Relaxed point defects in K8Bi3Pa5O24 (P4/m)

Each is one defect in a periodic cell, named by the atoms that it adds and removes. Nearby atoms may have rearranged, and its site needn't be the most stable one. Unless it was free, the lattice is the bulk crystal's, which may come from another functional.

One O vacancy (Bi6K16O47Pa10), relaxed in r2SCAN:
79
Lattice="6.0408 6.0408 0 0 12.0817 0 12.0817 12.0817 17.1669" pbc="T T T"
O 1.525 4.453 0
O 4.628 4.628 0
Bi 0.037 6.063 0
O 1.529 7.538 0
O 4.585 7.691 0
Bi 3.07 9.093 0
O 1.652 10.594 0
O 4.598 10.635 0
Bi 0.08 12.151 0
O 4.481 13.606 0
Bi 3.197 15.265 0
K 3.055 6.14 2.023
O 2.863 14.928 2.001
K 6.159 15.129 2.011
O 3.05 9.074 2.121
K 6.015 9.133 2.059
K 3.119 12.018 2.057
O 6.072 12.112 2.101
O 6.071 6.075 2.228
O 7.814 10.817 4.243
Pa 3.023 15.096 4.244
O 4.746 16.342 4.192
O 4.291 7.324 4.31
Pa 3.042 9.074 4.271
O 4.799 10.362 4.273
Pa 6.066 12.099 4.289
O 4.302 13.356 4.281
O 7.318 13.841 4.286
O 7.814 16.851 4.302
Pa 6.05 18.125 4.31
O 7.331 7.822 4.354
O 9.082 15.117 6.443
O 9.094 21.172 6.429
K 6.054 9.076 6.523
O 6.067 12.088 6.47
K 9.067 12.084 6.519
K 6.045 15.105 6.51
O 6.03 18.095 6.481
K 9.078 18.134 6.515
O 7.527 10.579 8.583
O 10.581 10.607 8.583
Bi 6.057 12.09 8.583
O 7.562 13.562 8.583
O 10.622 13.595 8.583
Pa 9.076 15.111 8.583
O 7.528 16.619 8.583
O 10.592 16.661 8.583
Bi 6.049 18.123 8.583
O 7.56 19.6 8.583
O 10.622 19.634 8.583
Pa 9.075 21.15 8.583
K 9.067 12.084 10.648
K 12.095 15.117 10.644
O 9.082 15.117 10.724
K 9.078 18.134 10.652
O 12.108 18.129 10.697
K 12.086 21.146 10.657
O 9.094 21.172 10.738
O 12.071 24.135 10.686
O 13.372 13.862 12.813
O 10.332 13.365 12.857
Pa 9.082 15.115 12.896
O 10.84 16.403 12.893
O 13.854 16.858 12.924
Pa 12.107 18.14 12.878
O 10.343 19.397 12.886
O 13.359 19.881 12.881
O 13.855 22.892 12.865
Pa 12.091 24.166 12.856
Pa 15.104 27.177 12.923
O 10.787 22.382 12.975
O 12.111 12.116 14.938
O 15.132 21.155 15.046
K 12.056 15.174 15.108
O 12.113 18.152 15.066
K 15.137 18.222 15.144
K 15.201 24.1 15.11
K 12.199 21.17 15.156
O 14.944 27.009 15.166
